Relaxed structures from a DFT study of In on B's site beside an adatom of H in free-standing monolayer h-BN

They can include metastable forms and reference structures, such as a clean host or a free molecule. Learned potentials proposed many of the starting structures, and made any amorphous part.

A slab (B80HInN81, charge +2, net moment 3 μB), relaxed in r2SCAN+rVV10:
163
Lattice="22.4948 0 0 -11.2474 19.4811 0 0 0 16" pbc="T T F"
B 9.999 0 6.017
B 12.497 0.001 6.019
N 9.998 1.443 6.02
N 12.498 1.443 6.02
B 8.749 2.166 6.042
B 11.248 2.165 6.014
B 13.746 2.165 6.041
N 8.748 3.608 6.035
N 11.248 3.607 6.011
N 13.747 3.608 6.032
B 9.998 4.329 6.015
B 12.497 4.329 6.013
B 14.995 4.33 6.05
N 7.499 5.772 6.036
N 9.998 5.772 6.008
N 12.497 5.772 6.005
N 14.996 5.772 6.028
B 6.25 6.493 6.044
B 8.749 6.494 6.015
B 11.248 6.493 6.003
B 13.746 6.493 6.009
B 16.245 6.493 6.034
N -3.75 7.936 6.024
N -1.25 7.935 6.041
N 1.25 7.934 6.045
N 3.75 7.936 6.035
N 6.249 7.936 6.022
N 8.749 7.936 6.012
N 11.248 7.936 6.006
N 13.747 7.936 6.004
N 16.246 7.936 6.01
B -5 8.658 6.007
B -2.5 8.658 6.016
B 0 8.658 6.024
B 2.501 8.658 6.024
B 5 8.658 6.019
B 7.499 8.657 6.016
B 9.998 8.657 6.014
B 12.497 8.657 6.009
B 14.997 8.657 6.005
N -4.999 10.101 5.995
N -2.499 10.1 5.991
N 0 10.1 5.993
N 2.5 10.1 6
N 5 10.101 6.009
N 7.499 10.101 6.023
N 9.998 10.1 6.033
N 12.497 10.101 6.028
N 14.996 10.101 6.01
B -6.249 10.821 6.006
B -3.749 10.822 5.989
B -1.25 10.822 5.984
B 1.25 10.822 5.989
B 3.75 10.822 6.001
B 6.249 10.821 6.021
B 8.749 10.821 6.043
B 13.746 10.821 6.034
N -6.249 12.265 6.023
N -3.75 12.265 5.99
N -1.25 12.265 5.976
N 1.25 12.265 5.981
N 3.75 12.266 6.003
N 6.249 12.265 6.039
B -4.999 12.986 6.014
B -2.5 12.987 5.983
B 0.001 12.987 5.977
B 2.5 12.987 5.993
B 5 12.986 6.03
N -5 14.43 6.038
N -2.5 14.431 5.991
N 0 14.43 5.98
N 2.501 14.431 6.001
B -3.749 15.152 6.021
B -1.25 15.152 5.987
B 1.25 15.152 5.992
B 3.75 15.152 6.034
N -3.75 16.596 6.041
N -1.25 16.595 5.997
N 1.251 16.595 6.001
B -2.499 17.317 6.021
B 0.001 17.317 5.999
B 2.499 17.317 6.028
N -2.499 18.76 6.032
N 0 18.76 6.007
N 2.499 18.76 6.036
B 7.503 0.001 6.076
B 14.993 0.002 6.08
N 7.498 1.444 6.08
N 14.997 1.444 6.081
B 6.252 2.167 6.133
B 16.243 2.167 6.131
N 6.25 3.608 6.107
N 16.246 3.608 6.101
B 5.003 4.33 6.134
B 7.5 4.33 6.055
B 17.492 4.33 6.127
N -2.502 5.774 6.122
N 2.502 5.774 6.13
N 5 5.77 6.082
N 17.496 5.771 6.073
B -3.752 6.496 6.07
B -1.252 6.495 6.102
B 1.253 6.496 6.106
B 3.753 6.496 6.079
B 11.248 10.82 6.051
N 8.75 12.265 6.083
N 11.248 12.264 6.103
N 13.746 12.265 6.072
B -7.497 12.982 6.069
B 7.499 12.982 6.083
B 9.999 12.983 6.134
B 12.496 12.983 6.128
N -7.498 14.427 6.12
N 5.001 14.43 6.053
N 7.498 14.427 6.136
B -6.248 15.148 6.099
B 6.248 15.148 6.114
N -6.249 16.595 6.147
N 3.751 16.596 6.052
B -4.995 17.317 6.102
B 4.995 17.317 6.113
N -4.995 18.76 6.126
N 4.996 18.76 6.133
B 5.014 0.004 6.225
B 17.481 0.005 6.23
N 4.999 1.445 6.227
N 17.496 1.445 6.226
N 3.751 3.606 6.228
N 18.744 3.607 6.222
B 2.511 4.339 6.228
B 19.984 4.339 6.222
N 0 5.771 6.151
N 10 14.428 6.229
N 12.496 14.428 6.222
B 8.745 15.136 6.232
B 13.75 15.136 6.221
N 6.249 16.595 6.161
B 3.755 2.167 6.312
B 18.74 2.168 6.309
N -1.257 3.621 6.335
N 1.258 3.621 6.337
B 0 4.342 6.283
B 11.248 15.144 6.31
N -8.739 16.581 6.333
N 8.74 16.581 6.342
B -7.486 17.309 6.28
B 7.487 17.309 6.29
N -7.482 18.759 6.334
N 7.483 18.759 6.342
N 2.503 1.444 6.506
N 19.992 1.445 6.504
N 11.249 16.59 6.505
B 2.542 -0.002 6.566
B 19.953 0 6.567
B -1.27 2.201 6.566
B 1.27 2.2 6.567
B -9.975 17.279 6.566
B 9.978 17.279 6.567
N -0.001 1.619 6.945
N -9.844 18.67 6.946
N 9.846 18.672 6.944
In 0.002 0 8.35
H 22.492 0.001 10.024

A slab (B80HInN81, charge +2, net moment 1 μB), relaxed in r2SCAN+rVV10:
163
Lattice="22.4948 0 0 -11.2474 19.4811 0 0 0 16" pbc="T T F"
B 9.999 0.001 6.003
B 12.497 0.001 6.005
N 9.998 1.444 6.005
N 12.498 1.444 6.007
B 8.749 2.166 6.029
B 11.248 2.165 6
B 13.747 2.166 6.031
N 8.748 3.608 6.02
N 11.248 3.608 5.997
N 13.748 3.608 6.023
B 7.5 4.33 6.042
B 9.999 4.33 6
B 12.497 4.329 6.001
B 14.996 4.33 6.045
N 7.499 5.772 6.021
N 9.998 5.772 5.994
N 12.498 5.772 5.995
N 14.997 5.772 6.023
B 6.25 6.494 6.03
B 8.749 6.494 6.001
B 11.248 6.494 5.991
B 13.747 6.494 6.002
B 16.246 6.494 6.031
N -3.749 7.936 6.023
N -1.25 7.935 6.037
N 1.251 7.935 6.037
N 3.751 7.936 6.023
N 6.25 7.936 6.007
N 8.749 7.937 5.997
N 11.248 7.937 5.995
N 13.747 7.937 5.998
N 16.247 7.936 6.007
B -4.999 8.658 6.004
B -2.5 8.658 6.013
B 0.001 8.658 6.018
B 2.501 8.658 6.013
B 5.001 8.658 6.005
B 7.499 8.658 6.001
B 9.998 8.658 6.002
B 12.498 8.658 6.002
B 14.997 8.658 6.001
N -4.999 10.101 5.992
N -2.499 10.1 5.986
N 0.001 10.1 5.985
N 2.5 10.101 5.987
N 5 10.101 5.994
N 7.5 10.101 6.008
N 9.999 10.101 6.023
N 12.497 10.101 6.023
N 14.996 10.101 6.007
B -6.248 10.822 6.004
B -3.749 10.822 5.985
B -1.249 10.822 5.977
B 1.251 10.822 5.978
B 3.75 10.823 5.987
B 6.25 10.822 6.006
B 8.749 10.822 6.032
B 11.248 10.821 6.045
B 13.747 10.822 6.031
N -6.249 12.265 6.022
N -3.749 12.266 5.985
N -1.249 12.266 5.968
N 1.251 12.266 5.969
N 3.751 12.266 5.988
N 6.25 12.265 6.025
B -4.999 12.986 6.012
B -2.499 12.987 5.977
B 0.001 12.987 5.967
B 2.501 12.987 5.979
B 5 12.986 6.015
N -5 14.431 6.035
N -2.5 14.431 5.984
N 0.001 14.431 5.969
N 2.501 14.431 5.987
N 5.001 14.431 6.039
B -3.749 15.152 6.016
B -1.249 15.153 5.977
B 1.251 15.153 5.978
B 3.75 15.152 6.02
N -3.75 16.596 6.035
N -1.25 16.596 5.985
N 1.251 16.596 5.987
N 3.751 16.596 6.039
B -2.498 17.318 6.011
B 0.001 17.317 5.985
B 2.5 17.318 6.014
N -2.499 18.76 6.021
N 0.001 18.76 5.992
N 2.5 18.761 6.024
B 7.503 0.002 6.068
B 14.993 0.002 6.072
N 7.498 1.444 6.07
N 14.998 1.444 6.074
B 6.252 2.167 6.125
B 16.244 2.167 6.129
N 6.25 3.608 6.096
N 16.246 3.608 6.1
B 5.003 4.33 6.126
B 17.493 4.33 6.129
N -2.501 5.774 6.124
N 2.503 5.774 6.123
N 5 5.771 6.071
N 17.496 5.771 6.073
B -3.752 6.496 6.071
B -1.252 6.496 6.1
B 1.253 6.496 6.1
B 3.753 6.496 6.07
N 8.75 12.266 6.074
N 11.248 12.265 6.099
N 13.746 12.266 6.073
B -7.497 12.983 6.07
B 7.499 12.983 6.072
B 9.999 12.984 6.129
B 12.497 12.984 6.128
N -7.497 14.427 6.123
N 7.499 14.427 6.125
B -6.247 15.148 6.099
B 6.249 15.148 6.103
N -6.249 16.595 6.149
B -4.995 17.318 6.099
B 4.996 17.318 6.102
N -4.995 18.761 6.121
N 4.997 18.761 6.125
B 5.014 0.005 6.224
B 17.482 0.005 6.228
N 5 1.445 6.224
N 17.496 1.445 6.228
N 3.752 3.607 6.225
N 18.744 3.607 6.228
B 2.511 4.339 6.225
B 19.985 4.34 6.227
N 0.001 5.771 6.15
N 10 14.429 6.227
N 12.496 14.429 6.227
B 8.745 15.137 6.227
B 13.751 15.137 6.225
N 6.25 16.595 6.152
B 3.755 2.168 6.314
B 18.741 2.168 6.317
N -1.257 3.622 6.34
N 1.258 3.622 6.339
B 0.001 4.342 6.285
B 11.248 15.146 6.316
N -8.739 16.581 6.339
N 8.741 16.581 6.341
B -7.486 17.31 6.284
B 7.488 17.31 6.287
N -7.482 18.759 6.338
N 7.483 18.759 6.341
N 2.504 1.445 6.517
N 19.992 1.445 6.519
N 11.248 16.591 6.518
B 2.543 -0.001 6.576
B 19.954 -0.001 6.578
B -1.269 2.202 6.578
B 1.27 2.202 6.577
B -9.974 17.28 6.577
B 9.976 17.28 6.578
N 0.001 1.621 6.958
N -9.842 18.67 6.958
N 9.844 18.67 6.959
In 0.001 0 8.359
H 0.001 0 10.033

A slab (B80HInN81, charge +2, net moment 1 μB), relaxed in r2SCAN+rVV10:
163
Lattice="22.4948 0 0 -11.2474 19.4811 0 0 0 16" pbc="T T F"
N 4.997 10.102 6.841
B 3.748 10.824 6.845
N 7.5 5.773 6.939
B 6.251 6.495 6.919
B 8.751 6.495 6.931
N 3.749 7.941 6.885
N 6.249 7.937 6.872
N 8.749 7.936 6.906
B 2.497 8.66 6.89
B 4.999 8.661 6.859
B 7.5 8.657 6.879
B 9.998 8.655 6.941
N -0.004 10.102 6.916
N 2.496 10.103 6.856
N 7.498 10.101 6.879
B -1.255 10.824 6.943
B 1.246 10.826 6.877
B 6.246 10.821 6.865
B 8.748 10.82 6.934
N -1.253 12.268 6.935
N 1.246 12.268 6.874
N 3.746 12.268 6.858
N 6.245 12.264 6.894
B -0.002 12.989 6.909
B 2.495 12.989 6.876
B 4.996 12.989 6.895
N -0.003 14.433 6.929
N 2.497 14.433 6.913
B 1.247 15.156 6.936
H -10.671 19.146 6.914
B 10.001 0.002 7.04
N 10.001 1.445 7.037
B 8.753 2.169 7.041
B 11.253 2.165 7.045
N 8.751 3.609 7.005
N 11.251 3.608 7.031
B 7.504 4.332 6.996
B 10.001 4.329 6.996
N 2.502 5.785 7.034
N 5 5.775 6.966
N 10.001 5.772 6.966
N 12.5 5.77 7.04
B 1.248 6.503 7.046
B 3.753 6.502 6.954
B 11.252 6.491 6.989
N -1.253 7.939 7.037
N 1.247 7.939 6.951
N 11.249 7.934 6.976
B -2.503 8.661 7.037
B -0.003 8.66 6.964
B 12.498 8.655 7.016
N -5 10.099 7.049
N -2.503 10.102 6.99
N 9.998 10.099 6.957
N 12.497 10.098 7.032
B -3.751 10.822 7.016
B 11.248 10.816 7.02
N -3.752 12.266 7.017
N 8.746 12.263 6.984
B -2.502 12.99 6.982
B 7.493 12.979 6.967
N -2.503 14.432 7
N 4.995 14.432 6.956
N 7.489 14.421 7.048
B -1.253 15.153 6.974
B 3.746 15.154 6.963
N -1.251 16.597 7.002
N 1.248 16.597 6.977
N 3.745 16.597 7.033
B 0 17.318 6.998
B 2.495 17.318 7.026
N 0.001 18.762 7.025
B 7.509 0.004 7.117
B 12.498 0.003 7.057
N 7.501 1.447 7.093
N 12.502 1.444 7.076
B 6.256 2.173 7.128
B 13.751 2.164 7.137
N 6.252 3.612 7.06
N 13.751 3.607 7.131
B 5.006 4.339 7.065
B 12.501 4.33 7.064
N 14.999 5.769 7.14
B -1.256 6.502 7.146
B 13.748 6.49 7.074
N -3.751 7.936 7.092
N 13.748 7.933 7.051
N 16.247 7.932 7.097
B 14.998 8.653 7.069
B 17.493 8.656 7.078
N 14.996 10.097 7.067
B 13.745 10.816 7.071
B 16.246 10.819 7.067
N -6.249 12.262 7.091
N 11.245 12.26 7.086
N 13.745 12.261 7.123
B -5.001 12.985 7.071
B 9.993 12.976 7.087
B 14.998 12.975 7.143
N -5.001 14.43 7.106
B 6.24 15.148 7.054
B -3.749 15.152 7.067
N -3.75 16.597 7.096
B -2.499 17.319 7.053
B 4.989 17.318 7.145
N -2.496 18.762 7.065
N 2.499 18.762 7.078
B 14.993 0.001 7.17
N 15.002 1.444 7.211
N 5.003 1.452 7.243
N 3.755 3.62 7.19
B 15 4.327 7.185
B 2.512 4.358 7.177
N -2.503 5.778 7.231
N -0.003 5.784 7.174
N 17.498 5.767 7.22
B -3.752 6.496 7.179
B 16.248 6.491 7.15
B 12.493 12.976 7.155
N -7.496 14.419 7.215
N 9.99 14.419 7.21
B -6.247 15.146 7.186
B 8.73 15.126 7.192
N -6.249 16.595 7.233
N 6.237 16.591 7.18
B -4.993 17.318 7.176
N -4.988 18.763 7.196
N 4.992 18.76 7.228
B 5.028 0.012 7.28
B 3.764 2.186 7.317
B 16.25 2.165 7.321
N 16.249 3.606 7.291
B 17.497 4.325 7.324
N 12.492 14.422 7.266
B 11.236 15.128 7.336
B 13.752 15.121 7.298
B -7.486 17.309 7.327
B 2.569 0.032 7.445
B 17.474 -0.002 7.403
N 1.266 3.657 7.372
B -2.509 4.349 7.402
B -0.002 4.361 7.37
N -8.74 16.57 7.386
N 8.713 16.556 7.384
B 7.469 17.303 7.378
N -7.473 18.766 7.377
N 17.5 1.442 7.465
N 2.505 1.469 7.53
N -1.258 3.644 7.532
N 18.749 3.604 7.466
N 11.228 16.578 7.543
B 12.504 17.24 7.452
N -9.924 18.717 7.456
N 7.463 18.749 7.537
B 18.75 2.162 7.608
B 1.284 2.271 7.711
B 9.922 17.234 7.722
N 20.002 1.439 7.896
B -1.257 2.252 7.907
B 8.669 19.445 7.911
N 0.054 1.71 8.195
N 9.793 18.581 8.203
In -11.165 19.436 9.159

A slab (B80HInN81, charge +1), relaxed in r2SCAN+rVV10:
163
Lattice="22.4948 0 0 -11.2474 19.4811 0 0 0 16" pbc="T T F"
B 6.253 6.496 6.95
N 3.75 7.941 6.916
N 6.25 7.937 6.903
N 8.75 7.935 6.934
B 2.499 8.662 6.923
B 5.001 8.66 6.892
B 7.5 8.657 6.908
N 2.497 10.103 6.891
N 4.998 10.102 6.873
N 7.499 10.1 6.902
B 1.247 10.825 6.913
B 3.747 10.824 6.878
B 6.248 10.82 6.89
B 8.748 10.817 6.948
N 1.247 12.268 6.912
N 3.746 12.267 6.889
N 6.245 12.263 6.914
B -0.004 12.989 6.946
B 2.496 12.989 6.911
B 4.995 12.986 6.92
N 2.497 14.433 6.947
H -10.686 19.157 6.866
N 8.752 3.609 7.037
B 7.505 4.333 7.025
B 10.003 4.33 7.028
N 5.001 5.776 6.992
N 7.501 5.773 6.971
N 10.001 5.771 6.995
B 3.754 6.504 6.979
B 8.752 6.493 6.962
B 11.251 6.491 7.013
N 1.247 7.94 6.981
N 11.25 7.934 6.995
B -0.004 8.662 6.995
B 10 8.654 6.962
B 12.499 8.653 7.028
N -2.502 10.102 7.017
N -0.003 10.103 6.95
N 9.998 10.098 6.971
N 12.497 10.097 7.038
B -3.752 10.822 7.038
B -1.253 10.825 6.976
B 11.247 10.815 7.025
N -3.752 12.266 7.039
N -1.253 12.267 6.969
N 8.746 12.262 6.99
B -2.502 12.988 7.01
B 7.492 12.978 6.977
N -2.503 14.432 7.029
N -0.003 14.432 6.967
N 4.995 14.431 6.977
N 7.488 14.42 7.049
B -1.252 15.154 7.009
B 1.246 15.154 6.973
B 3.744 15.154 6.991
N -1.251 16.597 7.036
N 1.248 16.597 7.013
B -0.001 17.319 7.035
B 7.51 0.005 7.138
B 10.002 0.003 7.074
B 12.497 0.002 7.09
N 7.502 1.447 7.116
N 10.001 1.445 7.071
N 12.502 1.444 7.107
B 6.258 2.174 7.142
B 8.754 2.169 7.072
B 11.252 2.167 7.077
N 6.252 3.612 7.081
N 11.252 3.608 7.062
B 5.008 4.338 7.083
B 12.501 4.328 7.089
N 2.503 5.786 7.052
N 12.501 5.77 7.062
B 1.249 6.504 7.068
B 13.749 6.49 7.089
N -3.751 7.936 7.11
N -1.253 7.94 7.064
N 13.749 7.933 7.063
N 16.247 7.932 7.109
B -2.504 8.661 7.061
B 14.997 8.653 7.079
B 17.494 8.657 7.093
N -5 10.099 7.064
N 14.996 10.097 7.073
B 13.746 10.815 7.073
B 16.246 10.817 7.076
N -6.249 12.261 7.097
N 11.245 12.26 7.081
N 13.745 12.261 7.117
B -5 12.984 7.084
B 9.994 12.975 7.082
B 12.494 12.974 7.142
B 14.998 12.974 7.139
N -5.001 14.43 7.116
B 6.239 15.147 7.065
B -3.749 15.152 7.086
N -3.75 16.597 7.115
N 3.745 16.596 7.06
B -2.497 17.319 7.082
B 2.495 17.319 7.057
N -2.496 18.762 7.095
N 0.001 18.762 7.061
N 2.499 18.761 7.106
B 14.991 0.002 7.19
N 15.002 1.444 7.229
N 5.003 1.451 7.238
B 13.751 2.165 7.161
N 3.755 3.619 7.192
N 13.751 3.607 7.152
B 14.999 4.328 7.199
B 2.513 4.358 7.181
N -2.503 5.779 7.247
N -0.002 5.785 7.191
N 14.999 5.768 7.153
N 17.498 5.767 7.231
B -1.256 6.504 7.166
B 16.248 6.49 7.163
B 18.741 6.497 7.194
N -7.496 14.42 7.203
N 9.99 14.419 7.191
N 12.492 14.422 7.239
B -6.246 15.145 7.182
B 8.729 15.125 7.179
N -6.248 16.595 7.222
N 6.237 16.591 7.187
B -4.991 17.317 7.181
B 4.987 17.317 7.162
N -4.989 18.763 7.202
N 4.991 18.759 7.243
B 5.028 0.011 7.27
B 3.763 2.185 7.303
B 16.249 2.164 7.331
N 16.25 3.605 7.301
B 17.497 4.327 7.332
B 11.237 15.129 7.303
B 13.752 15.121 7.271
N -8.741 16.572 7.344
B -7.486 17.309 7.297
N -7.475 18.765 7.344
B 2.565 0.031 7.391
N 1.266 3.656 7.366
B -2.509 4.348 7.409
B -0.003 4.361 7.373
N 8.714 16.556 7.363
B 12.503 17.244 7.392
B 7.469 17.303 7.37
N -9.926 18.718 7.379
B 6.227 19.479 7.407
N 17.501 1.441 7.466
N 2.503 1.466 7.489
N -1.257 3.643 7.531
N 18.75 3.604 7.467
N 11.229 16.579 7.489
N 7.464 18.748 7.529
B 18.75 2.162 7.6
B 1.281 2.264 7.676
B 9.927 17.24 7.676
N 20.004 1.438 7.873
B -1.253 2.245 7.882
B 8.676 19.443 7.881
N 0.054 1.686 8.142
N 9.814 18.591 8.142
In -11.137 19.417 9.134

A slab (B80HInN81, charge +1, net moment 2 μB), relaxed in r2SCAN+rVV10:
163
Lattice="22.4948 0 0 -11.2474 19.4811 0 0 0 16" pbc="T T F"
H -10.742 19.187 6.824
N 3.75 7.939 6.945
N 6.25 7.937 6.945
B 2.499 8.66 6.947
B 5.001 8.66 6.934
N 2.499 10.102 6.928
N 4.999 10.101 6.923
B 1.25 10.824 6.942
B 3.749 10.823 6.923
B 6.248 10.82 6.938
N 1.249 12.266 6.941
N 3.748 12.266 6.928
B 2.499 12.987 6.939
B 4.998 12.987 6.948
B 10.001 0.001 7.036
B 12.498 0.002 7.047
N 10.001 1.444 7.036
B 8.752 2.167 7.038
B 11.251 2.165 7.044
N 6.251 3.61 7.044
N 8.75 3.608 7.021
N 11.25 3.608 7.041
B 5.004 4.334 7.047
B 7.503 4.331 7.014
B 10 4.329 7.02
N 2.502 5.78 7.024
N 5 5.774 6.992
N 7.5 5.773 6.986
N 10 5.772 7.007
B 1.251 6.499 7.035
B 3.753 6.499 6.983
B 6.251 6.495 6.971
B 8.75 6.494 6.986
B 11.25 6.492 7.023
N -1.252 7.937 7.039
N 1.249 7.938 6.98
N 8.749 7.936 6.974
N 11.248 7.935 7.016
B -2.502 8.659 7.043
B -0.001 8.659 6.993
B 7.5 8.657 6.954
B 9.998 8.656 6.994
B 12.498 8.656 7.036
N -2.5 10.101 7.014
N -0.001 10.101 6.966
N 7.499 10.1 6.951
N 9.998 10.099 7
N 12.497 10.099 7.042
B -3.749 10.821 7.031
B -1.251 10.822 6.985
B 8.748 10.82 6.983
B 11.248 10.818 7.033
N -3.749 12.265 7.03
N -1.25 12.265 6.981
N 6.247 12.264 6.951
N 8.747 12.263 7.007
B -2.499 12.987 7.009
B 0.001 12.987 6.963
B 7.496 12.981 6.993
N -2.499 14.43 7.019
N 0 14.431 6.974
N 2.5 14.431 6.959
N 4.997 14.43 6.979
N 7.492 14.424 7.033
B 6.244 15.148 7.038
B -1.249 15.152 7.002
B 1.25 15.153 6.974
B 3.748 15.152 6.986
N -1.248 16.595 7.015
N 1.25 16.596 6.997
N 3.748 16.597 7.028
B -2.496 17.317 7.046
B 0.002 17.317 7.011
B 2.498 17.318 7.027
N 0.002 18.761 7.026
B 7.508 0.002 7.08
B 14.994 0.001 7.125
N 5.001 1.447 7.143
N 7.501 1.445 7.064
N 12.5 1.444 7.062
B 6.253 2.169 7.081
B 13.749 2.165 7.106
N 3.752 3.614 7.119
N 13.749 3.607 7.105
B 2.506 4.345 7.113
B 12.499 4.33 7.064
B 14.998 4.328 7.143
N -0.002 5.778 7.12
N 12.499 5.771 7.052
N 14.998 5.77 7.114
B -3.752 6.495 7.14
B -1.255 6.498 7.109
B 13.747 6.492 7.072
B 16.246 6.492 7.121
N -3.75 7.936 7.08
N 13.748 7.934 7.058
N 16.247 7.934 7.084
B 14.997 8.655 7.066
B 17.494 8.656 7.07
N -4.999 10.099 7.05
N 14.997 10.098 7.062
B -6.248 10.819 7.061
B 13.746 10.818 7.062
N -6.247 12.262 7.073
N 11.247 12.262 7.065
N 13.746 12.262 7.087
B -4.998 12.984 7.061
B 9.996 12.98 7.065
B 12.496 12.981 7.101
B 15 12.978 7.1
N -7.494 14.422 7.141
N -4.997 14.428 7.08
N 9.994 14.425 7.135
B -6.244 15.146 7.124
B 8.738 15.138 7.124
B -3.746 15.15 7.057
N -6.244 16.592 7.147
N -3.746 16.595 7.072
N 6.243 16.594 7.12
B -4.992 17.316 7.116
B 4.993 17.319 7.101
N -4.989 18.76 7.127
N -2.495 18.76 7.051
N 2.5 18.761 7.06
B 2.545 0.015 7.236
B 5.02 0.006 7.171
N 15 1.444 7.155
B 3.755 2.174 7.192
B 16.248 2.166 7.237
N 1.258 3.636 7.241
N 16.247 3.607 7.216
B 17.496 4.326 7.243
N -2.503 5.776 7.174
N 17.497 5.769 7.168
N 12.495 14.426 7.16
B 11.242 15.142 7.206
B 13.753 15.131 7.183
N -8.738 16.576 7.227
N 8.727 16.573 7.249
B -7.487 17.31 7.194
B 12.507 17.269 7.241
N -9.929 18.719 7.205
N -7.477 18.761 7.221
N 4.995 18.761 7.164
B 17.483 0.001 7.295
N 17.499 1.443 7.347
N 2.498 1.454 7.325
B -2.507 4.34 7.3
B -0.001 4.346 7.256
N 11.237 16.59 7.334
B 7.483 17.309 7.258
N -1.257 3.627 7.38
N 18.747 3.605 7.351
N 7.478 18.756 7.379
B 1.261 2.22 7.494
B 18.752 2.161 7.46
B 9.955 17.279 7.5
N 19.999 1.441 7.675
B -1.248 2.209 7.674
B 8.71 19.457 7.675
N 0.036 1.625 7.941
N 9.858 18.639 7.943
In -11.105 19.4 9.176

A slab (B80HInN81, net moment 1 μB), relaxed in r2SCAN+rVV10:
163
Lattice="22.4948 0 0 -11.2474 19.4811 0 0 0 16" pbc="T T F"
N 2.497 10.103 6.84
N 4.997 10.102 6.835
B 3.747 10.824 6.833
N 3.746 12.267 6.84
H -10.764 19.203 6.841
B 3.75 6.499 6.936
B 6.25 6.495 6.931
N 1.247 7.939 6.914
N 3.749 7.94 6.875
N 6.249 7.937 6.881
N 8.749 7.936 6.92
B -0.004 8.659 6.925
B 2.497 8.66 6.871
B 4.999 8.659 6.859
B 7.499 8.658 6.886
B 9.999 8.656 6.94
N -0.003 10.102 6.887
N 7.498 10.1 6.871
N 9.998 10.099 6.937
B -1.253 10.823 6.914
B 1.247 10.824 6.858
B 6.247 10.822 6.852
B 8.748 10.821 6.91
N -1.253 12.267 6.913
N 1.246 12.267 6.86
N 6.245 12.264 6.865
N 8.746 12.264 6.937
B -0.003 12.989 6.896
B 2.497 12.989 6.861
B 4.996 12.989 6.867
B 7.494 12.984 6.919
N -0.003 14.432 6.923
N 2.496 14.432 6.897
N 4.994 14.431 6.913
B 1.248 15.154 6.929
B 3.746 15.154 6.933
N 8.751 3.609 7.032
B 5.001 4.334 7.046
B 7.501 4.331 7.014
B 10.001 4.329 7.024
N 2.501 5.783 6.988
N 5 5.775 6.962
N 7.5 5.773 6.962
N 10 5.771 6.99
N 12.5 5.77 7.044
B 1.247 6.498 6.991
B 8.75 6.493 6.954
B 11.251 6.492 7
N -3.75 7.935 7.04
N -1.253 7.938 6.985
N 11.249 7.935 6.975
N 13.749 7.933 7.026
B -4.998 8.655 7.03
B -2.502 8.658 6.989
B 12.499 8.655 6.995
B 14.999 8.653 7.031
N -4.999 10.099 7.001
N -2.502 10.101 6.95
N 12.498 10.098 6.994
N 14.997 10.098 7.018
B -6.248 10.819 7.016
B -3.751 10.822 6.975
B 11.247 10.82 6.98
B 13.747 10.819 7.018
N -6.249 12.262 7.032
N -3.751 12.266 6.978
N 11.246 12.262 7.018
N 13.746 12.263 7.049
B -5 12.986 7.021
B -2.501 12.988 6.956
B 9.995 12.984 7.015
N -2.502 14.431 6.981
N 7.49 14.424 6.972
B -3.75 15.152 7.034
B -1.251 15.153 6.968
B 6.243 15.153 6.985
N -1.251 16.596 7.004
N 1.248 16.596 6.976
N 3.745 16.596 6.999
B -2.498 17.318 7.049
B 0 17.318 7.006
B 2.498 17.318 7.012
N 0.001 18.761 7.04
B 7.505 0.003 7.105
B 10.001 0.001 7.058
B 12.5 0.001 7.065
B 14.998 0 7.139
N 7.5 1.446 7.092
N 10.001 1.444 7.063
N 12.501 1.443 7.088
B 6.251 2.17 7.104
B 8.751 2.166 7.062
B 11.252 2.165 7.068
B 13.754 2.163 7.132
N 3.752 3.616 7.129
N 6.251 3.611 7.055
N 11.251 3.607 7.055
N 13.751 3.606 7.127
B 2.503 4.346 7.103
B 12.502 4.327 7.074
N -0.003 5.781 7.09
N 15 5.769 7.113
B -3.749 6.492 7.119
B -1.253 6.497 7.075
B 13.751 6.49 7.059
B 16.251 6.488 7.109
N 16.248 7.932 7.054
B 12.494 12.983 7.066
B 14.997 12.98 7.067
N -7.497 14.423 7.119
N -5 14.43 7.053
N 9.992 14.424 7.101
N 12.493 14.426 7.137
B -6.248 15.149 7.106
B 8.735 15.141 7.084
N -6.248 16.594 7.14
N -3.749 16.596 7.068
N 6.239 16.593 7.088
B -4.996 17.317 7.12
B 4.994 17.318 7.083
N -4.992 18.761 7.146
N -2.497 18.761 7.071
N 2.5 18.76 7.068
B 2.534 0.023 7.238
B 5.013 0.006 7.19
N 5 1.449 7.168
N 15.003 1.443 7.183
B 3.749 2.176 7.217
N 1.26 3.644 7.242
N 16.251 3.605 7.246
B -0.003 4.345 7.25
B 15.003 4.326 7.161
N -2.501 5.774 7.156
N 17.5 5.766 7.165
B 11.237 15.146 7.191
B 13.748 15.136 7.166
N -8.744 16.579 7.213
N 8.721 16.568 7.227
B -7.495 17.314 7.187
B 7.482 17.311 7.242
B 12.495 17.275 7.228
N -9.933 18.723 7.167
N -7.483 18.763 7.224
N 4.996 18.759 7.167
B 16.256 2.161 7.271
B -2.499 4.334 7.306
B 17.504 4.322 7.263
N 11.232 16.588 7.339
B 6.244 19.478 7.31
N 17.503 1.44 7.383
N 2.497 1.46 7.356
N -1.252 3.628 7.395
N 18.752 3.602 7.379
N 7.48 18.752 7.392
B 1.254 2.233 7.543
B 18.763 2.154 7.507
B 9.941 17.278 7.529
N 20.007 1.436 7.749
B -1.23 2.21 7.739
B 8.718 19.44 7.734
N 0.052 1.638 8.003
N 9.856 18.615 7.992
In -11.101 19.392 9.167
